Relaxed structures from a DFT study of these cases:
- a 2-atom Co cluster on monolayer 1T-HfS2
- a single Co adatom on monolayer 1T-HfS2
- a 3-atom Co cluster on monolayer 1T-HfS2
- a 4-atom Co cluster on monolayer 1T-HfS2
- a 5-atom Co cluster on monolayer 1T-HfS2
- a 6-atom Co cluster on monolayer 1T-HfS2

They can include metastable forms and reference structures, such as a clean host or a free molecule. Learned potentials proposed many of the starting structures, and made any amorphous part.

A slab (Co5Hf16S32, net moment 1 μB), relaxed in PBEsol:
53
Lattice="14.3895 0 0 7.1948 12.4617 0 0 0 21.1873" pbc="T T F"
S 19.863 11.446 1.731
S 17.867 8.235 1.779
S 7.172 2.062 1.947
S 10.803 2.177 1.873
S 5.343 5.178 1.949
S 9.022 5.183 1.91
S 12.6 5.206 1.949
S 10.919 8.262 1.903
S 14.405 8.281 1.949
S 16.171 11.376 1.943
S 3.576 2.069 1.961
S 14.356 2.106 1.963
S 16.159 5.176 1.96
S 8.966 11.426 1.984
S 12.578 11.406 1.968
S 7.183 8.331 2.104
Hf 10.859 0.039 3.104
Hf 19.569 9.412 3.162
Hf 14.357 0.053 3.346
Hf 7.21 6.084 3.322
Hf 9.238 9.351 3.291
Hf 3.608 0.018 3.427
Hf 5.366 3.109 3.408
Hf 8.975 3.102 3.355
Hf 16.174 3.128 3.424
Hf 12.579 3.174 3.409
Hf 10.801 6.22 3.43
Hf 14.39 6.218 3.424
Hf 17.944 6.254 3.397
Hf 12.678 9.329 3.437
Hf 16.199 9.293 3.374
Hf 14.385 12.445 3.374
Co 7.21 8.41 4.393
S 1.766 1.029 4.839
S 8.944 1.075 4.835
S 10.754 4.132 4.847
S 9.038 7.251 4.827
S 5.392 1.035 4.854
S 7.182 4.129 4.856
S 14.38 4.149 4.881
S 3.582 4.16 4.854
S 16.079 7.233 4.91
S 12.581 7.269 4.876
S 10.84 10.381 4.867
S 14.446 10.394 4.854
S 12.484 1.151 4.952
S 5.336 7.248 4.977
Co 19.988 11.55 5.08
Co 17.846 8.309 5.206
S 18.1 10.415 5.172
S 7.383 10.421 5.384
Co 10.662 0.009 5.477
Co 5.533 9.319 5.676

A slab (Co5Hf16S32, net moment 1 μB), relaxed in rev-vdW-DF2:
53
Lattice="14.5171 0 0 7.2586 12.5722 0 0 0 21.3752" pbc="T T F"
S 20.047 11.558 1.744
S 18.041 8.298 1.804
S 10.899 2.193 1.898
S 9.102 5.231 1.932
S 10.99 8.35 1.937
S 3.607 2.089 1.989
S 7.237 2.085 1.972
S 14.484 2.116 1.998
S 5.387 5.232 1.986
S 16.306 5.224 1.992
S 12.71 5.255 1.971
S 14.532 8.358 1.972
S 9.051 11.527 2.008
S 12.687 11.51 1.988
S 16.321 11.478 1.965
S 7.247 8.393 2.092
Hf 10.964 0.036 3.131
Hf 19.76 9.505 3.159
Hf 9.286 9.445 3.344
Hf 14.493 0.036 3.388
Hf 5.412 3.138 3.44
Hf 9.059 3.128 3.389
Hf 12.691 3.206 3.432
Hf 7.28 6.138 3.35
Hf 14.516 6.276 3.448
Hf 18.097 6.309 3.444
Hf 16.345 9.374 3.401
Hf 14.513 12.554 3.396
Hf 3.641 0.018 3.459
Hf 16.315 3.151 3.457
Hf 10.893 6.285 3.453
Hf 12.777 9.416 3.458
Co 7.257 8.459 4.403
S 1.788 1.041 4.879
S 5.443 1.043 4.886
S 9.011 1.086 4.868
S 3.612 4.192 4.894
S 7.247 4.166 4.887
S 10.853 4.176 4.876
S 14.505 4.189 4.911
S 9.117 7.303 4.877
S 12.69 7.336 4.903
S 16.214 7.297 4.949
S 10.94 10.476 4.906
S 14.572 10.484 4.88
S 12.599 1.179 5.001
S 5.385 7.248 5.11
Co 20.173 11.662 5.115
Co 18.016 8.375 5.228
S 18.255 10.506 5.171
S 7.47 10.527 5.395
Co 10.757 0.005 5.506
Co 5.585 9.397 5.661

A slab (Co5Hf16S32, net moment 3 μB), relaxed in PBEsol:
53
Lattice="14.3895 0 0 7.1948 12.4617 0 0 0 21.1873" pbc="T T F"
S 12.553 11.34 1.752
S 8.948 11.384 1.802
S 10.774 8.292 1.932
S 16.222 11.384 1.905
S 19.803 11.388 1.936
S 3.594 2.085 2.014
S 7.17 2.119 1.954
S 10.795 2.086 1.957
S 14.429 2.091 1.986
S 5.383 5.212 1.988
S 8.988 5.212 1.96
S 12.599 5.196 1.971
S 16.196 5.181 2.009
S 7.171 8.287 1.952
S 14.394 8.314 1.981
S 17.989 8.297 1.981
Hf 14.324 12.396 3.144
Hf 10.771 12.359 3.209
Hf 7.223 12.431 3.346
Hf 10.824 -0.001 3.356
Hf 9.001 3.139 3.394
Hf 12.607 3.113 3.413
Hf 5.39 3.159 3.412
Hf 7.193 6.237 3.434
Hf 10.786 6.234 3.41
Hf 14.38 6.241 3.428
Hf 5.416 9.35 3.423
Hf 8.977 9.34 3.362
Hf 12.544 9.337 3.351
Hf 16.209 9.338 3.411
Hf 16.191 3.136 3.464
Hf 17.989 6.25 3.466
S 9.052 1.046 4.836
S 12.615 1.014 4.819
S 17.975 10.413 4.844
S 3.603 4.164 4.898
S 7.226 4.152 4.861
S 10.801 4.158 4.85
S 14.365 4.169 4.885
S 5.402 7.271 4.894
S 8.993 7.284 4.859
S 12.582 7.294 4.853
S 16.177 7.282 4.888
S 10.734 10.309 4.922
S 7.15 10.361 4.877
S 14.456 10.429 4.923
S 1.737 1.092 5.012
S 5.51 1.177 5.021
Co 12.538 11.251 5.247
Co 8.972 11.413 5.187
Co 7.285 0.092 5.609
Co 3.648 0.397 5.663
Co 5.497 0.403 7.036

A slab (Co5Hf16S32, net moment 5 μB), relaxed in rev-vdW-DF2:
53
Lattice="14.5171 0 0 7.2586 12.5722 0 0 0 21.3752" pbc="T T F"
S 12.673 11.452 1.818
S 9.058 11.512 1.87
S 3.596 2.084 2.006
S 7.26 2.111 1.961
S 10.893 2.09 2.013
S 14.537 2.097 2.025
S 9.075 5.245 1.975
S 12.709 5.225 2.002
S 16.33 5.232 2.009
S 5.425 5.289 1.955
S 7.232 8.385 1.963
S 10.878 8.368 1.964
S 14.538 8.375 1.999
S 18.142 8.394 2.005
S 16.367 11.5 1.966
S 19.976 11.518 1.997
Hf 14.448 12.504 3.231
Hf 5.437 3.196 3.336
Hf 10.909 12.481 3.319
Hf 9.078 3.166 3.431
Hf 7.257 6.296 3.428
Hf 10.885 6.291 3.428
Hf 9.047 9.427 3.38
Hf 12.692 9.406 3.389
Hf 19.964 9.438 3.446
Hf 7.297 12.544 3.414
Hf 18.164 12.565 3.446
Hf 12.714 3.134 3.473
Hf 16.338 3.175 3.455
Hf 14.507 6.29 3.453
Hf 18.143 6.314 3.468
Hf 16.329 9.43 3.463
S 12.733 1.029 4.892
S 9.098 1.058 4.905
S 3.653 4.197 4.879
S 7.256 4.199 4.853
S 10.881 4.201 4.893
S 14.514 4.202 4.917
S 5.451 7.329 4.902
S 9.062 7.344 4.871
S 12.694 7.342 4.891
S 16.327 7.328 4.915
S 7.22 10.449 4.929
S 18.149 10.489 4.904
S 5.507 1.223 4.954
S 10.818 10.341 4.99
S 14.596 10.497 4.955
S 1.794 1.111 5.058
Co 12.638 11.29 5.306
Co 9.079 11.518 5.255
Co 7.261 0.153 5.751
Co 3.725 0.42 5.805
Co 5.513 0.104 7.221

A slab (Co6Hf16S32, net moment 8 μB), relaxed in r2SCAN+rVV10:
54
Lattice="14.534 0 0 7.267 12.5868 0 0 0 21.4" pbc="T T F"
S 9.095 5.299 1.85
S 10.96 2.137 1.882
S 16.359 11.473 1.858
S 3.627 2.084 2.043
S 14.545 2.094 2.027
S 7.217 2.152 1.956
S 12.736 5.244 2.027
S 5.443 5.257 2.026
S 7.281 8.406 2.03
S 10.902 8.395 2.036
S 14.538 8.384 2.039
S 18.18 8.38 2.029
S 9.074 11.505 2.042
S 12.669 11.503 1.964
S 20.025 11.508 1.96
S 16.353 5.247 2.054
Hf 10.895 0 3.289
Hf 9.124 3.209 3.263
Hf 14.553 12.565 3.251
Hf 12.708 3.137 3.442
Hf 5.415 3.172 3.404
Hf 7.307 6.292 3.408
Hf 10.896 6.278 3.426
Hf 12.717 9.43 3.444
Hf 16.371 9.467 3.446
Hf 21.78 12.584 3.449
Hf 16.329 3.148 3.487
Hf 14.532 6.295 3.478
Hf 18.166 6.312 3.496
Hf 9.074 9.409 3.502
Hf 19.977 9.446 3.463
Hf 10.87 12.544 3.454
S 9.083 1.068 4.674
S 1.808 1.031 4.897
S 5.426 1.041 4.888
S 12.714 0.984 4.903
S 3.629 4.194 4.905
S 14.524 4.186 4.918
S 5.482 7.335 4.888
S 9.084 7.346 4.944
S 12.699 7.338 4.897
S 16.351 7.377 4.915
S 7.267 10.488 4.907
S 10.921 10.487 4.914
S 14.51 10.516 4.922
S 18.22 10.514 4.911
S 7.161 4.212 4.98
S 10.957 4.193 4.99
Co 9.098 5.175 5.198
Co 10.848 2.057 5.327
Co 16.368 11.633 5.308
Co 7.364 0.612 5.9
Co 8.593 2.813 5.934
Co 9.429 0.881 7.059

A slab (Co6Hf16S32, net moment 8 μB), relaxed in r2SCAN+rVV10:
54
Lattice="14.534 0 0 7.267 12.5868 0 0 0 21.4" pbc="T T F"
S 5.418 5.225 1.874
S 9.063 5.19 1.91
S 12.783 5.228 1.946
S 7.24 8.409 1.942
S 10.908 8.436 1.88
S 3.618 2.11 2.03
S 7.254 2.089 2.021
S 10.918 2.082 1.993
S 14.565 2.133 2.003
S 16.342 5.246 2.036
S 14.533 8.385 2.033
S 18.16 8.399 2.021
S 9.102 11.537 2.019
S 12.702 11.535 2.048
S 16.339 11.53 2.032
S 19.993 11.517 2.02
Hf 7.228 6.281 3.29
Hf 10.93 6.314 3.252
Hf 3.633 0.049 3.435
Hf 14.534 0.057 3.367
Hf 9.11 3.133 3.374
Hf 5.45 3.192 3.428
Hf 12.713 3.166 3.444
Hf 3.641 6.29 3.418
Hf 5.455 9.398 3.446
Hf 9.08 9.404 3.402
Hf 12.696 9.408 3.434
Hf 16.367 3.192 3.499
Hf 14.512 6.314 3.483
Hf 16.349 9.437 3.476
Hf 14.527 12.584 3.486
Hf 18.169 12.566 3.454
S 10.889 4.252 4.814
S 9.104 7.191 4.76
S 1.804 1.04 4.887
S 5.446 1.078 4.89
S 9.102 1.056 4.876
S 12.73 1.06 4.862
S 3.616 4.189 4.948
S 14.509 4.19 4.908
S 12.709 7.298 4.915
S 16.373 7.333 4.898
S 14.513 10.473 4.901
S 18.173 10.489 4.901
S 7.328 4.103 4.973
S 5.411 7.366 4.984
S 10.955 10.54 5.007
S 7.226 10.589 4.964
Co 5.48 5.264 5.236
Co 10.797 8.338 5.3
Co 7.278 8.399 5.444
Co 7.643 6.112 6.004
Co 9.077 9.9 6.034
Co 9.091 7.821 7.08

A slab (Co6Hf16S32, net moment 8 μB), relaxed in r2SCAN+rVV10:
54
Lattice="14.534 0 0 7.267 12.5868 0 0 0 21.4" pbc="T T F"
S 9.071 5.169 1.849
S 10.96 8.442 1.85
S 12.762 5.219 1.939
S 7.225 8.416 1.851
S 3.622 2.103 2.023
S 7.268 2.089 2.046
S 10.904 2.077 2.03
S 14.537 2.113 2.022
S 5.417 5.218 1.974
S 16.339 5.234 2.019
S 14.555 8.4 2.027
S 12.728 11.544 2.044
S 9.091 11.581 1.975
S 18.18 8.388 2.05
S 16.356 11.536 2.065
S 19.993 11.531 2.053
Hf 10.88 6.305 3.24
Hf 7.291 6.308 3.282
Hf 9.08 9.411 3.28
Hf 3.639 0.012 3.424
Hf 14.535 0.034 3.42
Hf 5.437 3.134 3.423
Hf 9.104 3.182 3.424
Hf 12.691 3.165 3.446
Hf 14.506 6.305 3.441
Hf 18.14 6.275 3.417
Hf 5.508 9.405 3.432
Hf 12.698 9.405 3.422
Hf 16.333 3.155 3.503
Hf 16.357 9.441 3.504
Hf 14.542 12.583 3.505
Hf 18.169 12.579 3.505
S 9.118 7.324 4.668
S 1.816 1.036 4.897
S 5.438 1.056 4.897
S 9.092 1.083 4.916
S 12.73 1.07 4.893
S 3.645 4.202 4.896
S 10.944 4.239 4.895
S 14.525 4.201 4.897
S 12.704 7.283 4.892
S 16.339 7.321 4.891
S 14.51 10.466 4.915
S 18.206 10.466 4.913
S 7.219 4.161 4.984
S 5.376 7.305 4.981
S 10.91 10.547 4.983
S 7.264 10.566 4.98
Co 9.083 5.327 5.294
Co 7.354 8.338 5.27
Co 10.833 8.349 5.296
Co 6.985 6.137 6.096
Co 9.081 9.756 6.09
Co 8.934 7.427 6.92

A slab (Co6Hf16S32, net moment 6 μB), relaxed in r2SCAN+rVV10:
54
Lattice="14.534 0 0 7.267 12.5868 0 0 0 21.4" pbc="T T F"
S 12.796 11.475 1.794
S 3.641 2.068 1.892
S 14.516 2.074 1.882
S 16.331 5.375 1.875
S 9.08 11.527 1.885
S 7.296 2.09 1.954
S 10.935 2.104 2.008
S 9.103 5.248 1.992
S 12.722 5.245 2.009
S 5.45 5.26 1.956
S 7.284 8.416 1.998
S 10.895 8.397 2.008
S 14.535 8.401 1.998
S 18.136 8.42 1.972
S 16.355 11.515 1.964
S 19.973 11.528 1.974
Hf 16.343 3.251 3.116
Hf 11.005 12.493 3.188
Hf 5.489 3.156 3.309
Hf 7.282 12.566 3.322
Hf 9.109 3.147 3.428
Hf 7.293 6.316 3.414
Hf 10.905 6.32 3.436
Hf 14.519 6.314 3.429
Hf 18.163 6.353 3.381
Hf 5.444 9.428 3.396
Hf 12.716 9.462 3.41
Hf 14.52 12.551 3.373
Hf 18.128 12.567 3.383
Hf 12.762 3.155 3.452
Hf 9.107 9.496 3.457
Hf 16.32 9.452 3.464
S 9.057 1.033 4.836
S 3.63 4.191 4.782
S 7.253 4.19 4.821
S 5.435 7.319 4.84
S 12.66 1.001 4.941
S 5.447 1.138 4.88
S 10.925 4.186 4.875
S 14.634 4.242 4.86
S 9.081 7.338 4.877
S 16.371 7.337 4.868
S 12.723 7.366 4.876
S 14.573 10.49 4.915
S 18.176 10.506 4.853
S 7.162 10.393 4.961
S 10.921 10.46 4.968
Co 9.106 11.566 5.238
Co 12.714 11.58 5.163
Co 14.576 2.099 5.267
Co 2.273 2.618 5.532
Co 3.46 0.519 5.635
Co 21.661 12.431 5.83
S 1.554 0.892 6.708

A slab (Co6Hf16S32, net moment 6 μB), relaxed in PBEsol:
54
Lattice="14.3895 0 0 7.1948 12.4617 0 0 0 21.1873" pbc="T T F"
S 10.85 2.097 1.827
S 9.019 5.263 1.82
S 16.233 11.356 1.786
S 7.146 2.131 1.906
S 12.518 11.362 1.917
S 19.856 11.383 1.915
S 3.587 2.074 1.985
S 14.39 2.078 1.98
S 5.385 5.209 1.977
S 12.605 5.204 1.999
S 16.177 5.208 2.008
S 7.231 8.317 1.977
S 10.808 8.311 2.025
S 14.381 8.322 2.031
S 18.001 8.298 1.975
S 8.969 11.377 1.994
Hf 14.409 12.404 3.118
Hf 9.039 3.179 3.203
Hf 18.023 12.451 3.236
Hf 14.367 0.007 3.429
Hf 5.367 3.135 3.391
Hf 12.577 3.111 3.415
Hf 16.164 3.124 3.432
Hf 7.23 6.236 3.365
Hf 10.789 6.212 3.426
Hf 5.405 9.342 3.421
Hf 16.227 9.342 3.401
Hf 10.73 12.44 3.395
Hf 3.608 6.235 3.452
Hf 14.381 6.233 3.462
Hf 8.99 9.313 3.483
Hf 12.578 9.344 3.467
S 8.999 1.012 4.677
S 5.338 1.041 4.846
S 1.795 1.038 4.87
S 12.596 0.976 4.876
S 14.371 4.14 4.895
S 3.578 4.16 4.874
S 7.086 4.166 4.948
S 5.433 7.251 4.86
S 8.982 7.271 4.932
S 12.572 7.261 4.908
S 16.193 7.313 4.89
S 7.197 10.384 4.886
S 10.809 10.412 4.902
S 18.079 10.38 4.859
S 14.349 10.51 4.941
S 10.8 4.128 4.958
Co 8.977 5.136 5.204
Co 16.273 11.426 5.222
Co 10.758 2.023 5.262
Co 7.215 0.36 5.66
Co 8.454 2.717 5.741
Co 9.255 0.814 6.823

A slab (Co6Hf16S32, net moment 6 μB), relaxed in rev-vdW-DF2:
54
Lattice="14.5171 0 0 7.2586 12.5722 0 0 0 21.3752" pbc="T T F"
S 9.086 5.305 1.843
S 10.937 2.116 1.866
S 16.359 11.475 1.851
S 20.012 11.489 1.948
S 3.628 2.089 2.014
S 7.218 2.141 1.964
S 14.523 2.094 1.997
S 5.438 5.25 2.01
S 12.716 5.243 2.005
S 16.33 5.248 2.027
S 7.278 8.39 2.006
S 10.896 8.385 2.025
S 14.517 8.385 2.028
S 18.157 8.373 2.005
S 9.055 11.485 2.01
S 12.646 11.482 1.95
Hf 14.523 12.521 3.217
Hf 9.122 3.219 3.255
Hf 18.18 12.569 3.286
Hf 14.497 0.006 3.447
Hf 12.693 3.14 3.434
Hf 5.413 3.17 3.422
Hf 7.3 6.29 3.408
Hf 10.884 6.271 3.433
Hf 16.355 9.429 3.441
Hf 10.831 12.541 3.429
Hf 16.31 3.147 3.459
Hf 3.636 6.296 3.483
Hf 14.509 6.285 3.468
Hf 5.446 9.425 3.456
Hf 9.066 9.399 3.496
Hf 12.694 9.418 3.463
S 9.098 1.044 4.742
S 1.81 1.042 4.9
S 5.376 1.046 4.898
S 12.726 0.987 4.913
S 3.607 4.197 4.909
S 14.505 4.181 4.916
S 5.474 7.323 4.899
S 12.684 7.325 4.917
S 16.329 7.365 4.92
S 7.261 10.477 4.912
S 10.903 10.487 4.921
S 14.486 10.524 4.945
S 18.215 10.484 4.908
S 7.143 4.213 4.997
S 10.929 4.188 4.988
S 9.071 7.349 4.958
Co 9.072 5.188 5.241
Co 10.88 2.061 5.324
Co 16.369 11.558 5.3
Co 7.298 0.509 5.785
Co 8.559 2.779 5.82
Co 9.384 0.865 6.927

A slab (Co6Hf16S32, net moment 6 μB), relaxed in PBEsol:
54
Lattice="14.3895 0 0 7.1948 12.4617 0 0 0 21.1873" pbc="T T F"
S 8.981 5.151 1.808
S 7.183 8.315 1.821
S 10.822 8.339 1.807
S 12.657 5.154 1.889
S 3.602 2.074 2.023
S 7.173 2.082 2.01
S 10.797 2.067 1.955
S 14.409 2.093 1.974
S 5.357 5.145 1.982
S 16.184 5.167 1.974
S 14.401 8.309 1.954
S 17.989 8.285 1.969
S 12.575 11.44 2.01
S 16.176 11.43 1.987
S 19.806 11.434 1.969
S 9.015 11.481 1.983
Hf 10.815 6.218 3.204
Hf 7.201 6.237 3.27
Hf 5.414 9.336 3.322
Hf 8.992 9.338 3.27
Hf 10.789 0.004 3.429
Hf 14.384 0.042 3.399
Hf 9.01 3.146 3.362
Hf 12.573 3.126 3.399
Hf 14.372 6.241 3.399
Hf 17.948 6.215 3.398
Hf 12.572 9.317 3.361
Hf 16.183 9.347 3.429
Hf 3.606 0.022 3.455
Hf 5.381 3.097 3.455
Hf 16.168 3.127 3.484
Hf 14.398 12.457 3.46
S 9.051 7.236 4.717
S 10.848 4.183 4.842
S 12.594 7.206 4.841
S 18.015 10.369 4.833
S 1.782 1.03 4.9
S 5.409 1.031 4.916
S 9.01 1.07 4.863
S 12.581 1.056 4.857
S 3.596 4.173 4.9
S 14.375 4.163 4.876
S 5.306 7.258 4.936
S 16.168 7.27 4.857
S 14.371 10.355 4.863
S 7.16 10.468 4.936
S 7.186 4.099 4.997
S 10.835 10.42 4.997
Co 9.023 5.225 5.231
Co 7.165 8.325 5.245
Co 10.779 8.266 5.229
Co 6.906 6.086 5.888
Co 8.975 9.667 5.888
Co 8.705 7.435 6.728

A slab (Co6Hf16S32, net moment 6 μB), relaxed in rev-vdW-DF2:
54
Lattice="14.5171 0 0 7.2586 12.5722 0 0 0 21.3752" pbc="T T F"
S 9.062 5.202 1.842
S 10.914 8.41 1.842
S 12.768 5.201 1.912
S 7.253 8.385 1.87
S 3.63 2.095 2.035
S 7.241 2.1 2.028
S 10.89 2.084 1.981
S 14.535 2.109 1.995
S 5.415 5.202 2.011
S 16.329 5.216 1.995
S 14.528 8.385 1.981
S 18.149 8.363 1.996
S 12.69 11.538 2.028
S 16.321 11.53 2.013
S 19.979 11.531 1.996
S 9.091 11.568 2.011
Hf 10.915 6.27 3.232
Hf 7.268 6.29 3.328
Hf 9.074 9.419 3.328
Hf 14.512 0.042 3.422
Hf 9.087 3.176 3.394
Hf 12.681 3.151 3.424
Hf 14.5 6.301 3.424
Hf 18.107 6.27 3.422
Hf 5.465 9.417 3.356
Hf 12.681 9.4 3.394
Hf 3.638 0.025 3.466
Hf 10.881 0.003 3.464
Hf 5.427 3.124 3.466
Hf 16.307 3.157 3.511
Hf 16.326 9.434 3.463
Hf 14.524 12.568 3.486
S 9.16 7.284 4.769
S 1.8 1.042 4.924
S 5.452 1.043 4.937
S 9.086 1.075 4.899
S 12.695 1.065 4.889
S 3.627 4.207 4.925
S 10.946 4.213 4.879
S 14.503 4.199 4.903
S 12.712 7.272 4.879
S 16.313 7.332 4.889
S 14.499 10.451 4.898
S 18.169 10.463 4.872
S 7.234 4.117 5.029
S 5.343 7.33 4.976
S 10.939 10.534 5.029
S 7.211 10.566 4.976
Co 9.087 5.256 5.276
Co 7.232 8.397 5.323
Co 10.88 8.361 5.276
Co 6.96 6.135 5.95
Co 9.055 9.763 5.95
Co 8.784 7.501 6.8
